Relaxed surfaces of Hg5SnSe6Cd12S12 (Cm)

Miller indices refer to the conventional cell with roughly a = 15.4 Å, b = 12.9 Å, c = 10.0 Å, beta = 105.5°. A slab's termination, or an adsorbate's site, needn't be the most stable one. Unless it was free, the lattice is the bulk crystal's, which may come from another functional.

A (010) slab (24 Cd, 10 Hg, 24 S, 12 Se and 2 Sn atoms), relaxed in r2SCAN+rVV10:
72
Lattice="10.101 0 0 4.4726 14.7058 0 0 0 25.6874" pbc="T T F"
S 4.692 8.099 6.576
S 5.866 2.582 7.341
S 10.545 7.549 7.306
S 5.496 12.343 7.338
S 10.108 3.285 7.394
S 9.784 12.945 7.359
Cd 2.834 6.947 7.586
Cd 4.212 10.248 7.592
Cd 4.636 0.54 7.929
Cd 8.15 1.963 8.044
Cd 9.36 5.537 8.02
Cd 7.769 11.707 8.043
Hg 1.369 3.128 9.515
Hg 5.458 3.846 9.465
Sn 5.953 8.076 9.485
Hg 10.621 8.652 9.545
Hg 11.073 12.72 9.496
Hg 5.184 13.489 9.538
Se 2.621 0.777 9.573
Se 3.166 5.167 9.573
Se 12.557 10.508 9.616
Se 8.454 0.008 9.729
Se 7.42 5.787 9.771
Se 8.137 9.785 9.783
Cd 4.188 0.625 11.697
S 5.888 2.524 11.675
S 10.105 3.325 11.749
S 9.732 13.024 11.711
S 10.752 7.436 11.81
S 5.511 12.267 11.797
Cd 8.251 1.585 11.857
Cd 2.995 6.451 11.911
Cd 3.765 10.413 11.938
Cd 8.994 5.603 11.95
S 4.901 8.139 11.989
Cd 7.855 11.311 11.953
S 2.665 0.786 13.699
Cd 1.529 3.06 13.75
Cd 5.619 3.959 13.734
Cd 11.23 12.956 13.737
Cd 10.487 8.938 13.831
Cd 5.231 13.804 13.776
S 8.516 0.083 13.877
S 3.275 4.915 13.89
S 12.341 10.678 13.939
S 7.496 5.671 13.977
Cd 6.425 7.978 13.99
S 8.124 9.877 14.013
Se 5.901 2.432 15.905
Se 9.657 13.14 15.917
Se 10.69 7.361 15.958
Hg 8.385 1.299 16.142
Se 10.321 3.155 16.071
Hg 2.947 6.137 16.15
Se 4.857 8.13 16.114
Se 5.403 12.519 16.114
Sn 3.717 0.723 16.203
Hg 8.836 5.367 16.192
Hg 3.605 10.481 16.173
Hg 7.694 11.199 16.222
Cd 5.532 4.354 17.645
Cd 10.386 9.316 17.644
Cd 11.596 12.89 17.668
Cd 6.872 7.893 17.758
Cd 1.975 2.895 18.096
Cd 5.071 14.3 18.102
S 3.26 4.99 18.349
S 7.548 5.592 18.328
S 8.102 9.935 18.346
S 12.345 10.638 18.293
S 8.309 0.196 18.381
S 2.455 0.746 19.111

A (010) slab (48 Cd, 20 Hg, 48 S, 24 Se and 4 Sn atoms), relaxed in r2SCAN+rVV10:
144
Lattice="10.101 0 0 -1.1558 29.4116 0 0 0 27.1765" pbc="T T F"
Se 2.829 0.92 6.766
Sn 5.053 7.414 6.976
Se 7.052 25.331 6.983
Se 8.655 0.374 7.06
Se 7.298 5.91 7.117
Se 3.316 5.206 7.198
Se 2.358 23.966 7.338
Hg 4.739 24.434 7.253
Hg 6.22 27.655 7.724
Hg -0.281 28.784 7.721
Hg 1.575 2.749 7.895
Hg 5.581 4.175 8.004
Cd 4.163 0.509 9.036
Cd 2.301 25.786 9.129
S 0.567 7.662 9.185
S 5.439 12.225 9.187
S -0.302 12.944 9.225
S 0.303 17.336 9.213
S 4.529 18.042 9.207
S 4.136 27.687 9.237
Cd 8.85 5.977 9.251
S 5.278 22.178 9.346
S -0.623 22.833 9.286
Cd 8.25 25.005 9.339
S -0.029 26.894 9.302
Cd 8.37 1.593 9.367
S -0.086 3.591 9.417
S 5.931 2.316 9.533
Cd 2.632 6.351 9.527
S 4.709 8.008 9.513
Cd 9.161 15.286 9.612
Cd 7.757 11.752 9.858
Cd 2.589 16.718 9.856
Cd 3.799 20.3 9.878
Cd 4.061 10.372 9.955
Cd 7.563 21.506 9.969
S 2.507 0.813 10.937
S 7.056 15.444 10.944
Cd 5.174 13.758 11.165
Cd 5.998 17.74 11.205
Cd 0.343 8.834 11.349
Cd 0.803 22.79 11.321
Cd -0.365 28.382 11.326
S 7.386 29.399 11.342
Cd 1.474 3.062 11.424
S 7.472 5.643 11.421
Cd 1.003 12.955 11.373
S 2.849 14.73 11.389
Cd 0.062 18.622 11.374
Cd 4.896 23.617 11.38
S 2.574 24.616 11.427
S 6.744 25.402 11.407
Cd 5.514 27.626 11.379
Cd 5.6 3.912 11.514
S 3.252 4.872 11.49
Cd 6.374 7.904 11.474
S 8.067 9.819 11.46
S 2.137 10.67 11.503
S 7.802 19.529 11.484
S 1.871 20.44 11.468
Sn 3.578 0.728 13.588
Hg 8.307 1.101 13.588
Se 5.871 2.328 13.588
Se 0.001 3.125 13.588
Hg 8.858 5.48 13.588
Hg 2.951 6.331 13.588
Se 0.555 7.434 13.588
Se 4.826 8.232 13.588
Hg 3.62 10.661 13.588
Hg 7.786 11.217 13.588
Se 5.466 12.548 13.588
Se -0.503 13.247 13.588
Sn 8.06 15.587 13.588
Hg 2.798 16.082 13.588
Se 0.312 17.123 13.588
Se 4.712 17.894 13.588
Hg 3.288 20.2 13.588
Hg 7.547 20.991 13.588
Se 5.153 22.141 13.588
Se -0.642 22.86 13.588
Hg 8.065 25.109 13.588
Hg 2.246 25.845 13.588
Se -0.129 27.081 13.588
Se 4.053 27.928 13.588
Cd 5.6 3.912 15.662
S 3.252 4.872 15.686
Cd 6.374 7.904 15.702
S 8.067 9.819 15.717
S 2.137 10.67 15.674
S 7.802 19.529 15.693
S 1.871 20.44 15.709
S 2.574 24.616 15.75
Cd 1.474 3.062 15.752
S 7.472 5.643 15.756
Cd 0.343 8.834 15.827
Cd 1.003 12.955 15.804
S 2.849 14.73 15.787
Cd 0.062 18.622 15.802
Cd 4.896 23.617 15.796
S 6.744 25.402 15.769
Cd 5.514 27.626 15.797
S 7.386 29.399 15.835
Cd 0.803 22.79 15.855
Cd -0.365 28.382 15.85
Cd 5.174 13.758 16.012
Cd 5.998 17.74 15.971
S 2.507 0.813 16.24
S 7.056 15.444 16.232
Cd 4.061 10.372 17.221
Cd 7.563 21.506 17.208
Cd 7.757 11.752 17.319
Cd 2.589 16.718 17.321
Cd 3.799 20.3 17.298
S 5.931 2.316 17.643
Cd 2.632 6.351 17.649
Cd 9.161 15.286 17.565
S 4.709 8.008 17.663
Cd 8.37 1.593 17.809
S -0.086 3.591 17.76
S 5.278 22.178 17.83
Cd 8.25 25.005 17.838
Cd 8.85 5.977 17.926
S -0.623 22.833 17.891
S -0.029 26.894 17.875
S 4.136 27.687 17.94
S 0.567 7.662 17.991
S 5.439 12.225 17.99
S -0.302 12.944 17.952
S 0.303 17.336 17.963
S 4.529 18.042 17.969
Cd 2.301 25.786 18.048
Cd 4.163 0.509 18.141
Hg 5.581 4.175 19.173
Hg 1.575 2.749 19.282
Hg 6.22 27.655 19.452
Hg -0.281 28.784 19.455
Se 2.358 23.966 19.839
Hg 4.739 24.434 19.924
Se 3.316 5.206 19.978
Se 8.655 0.374 20.116
Se 7.298 5.91 20.059
Sn 5.053 7.414 20.2
Se 7.052 25.331 20.194
Se 2.829 0.92 20.41
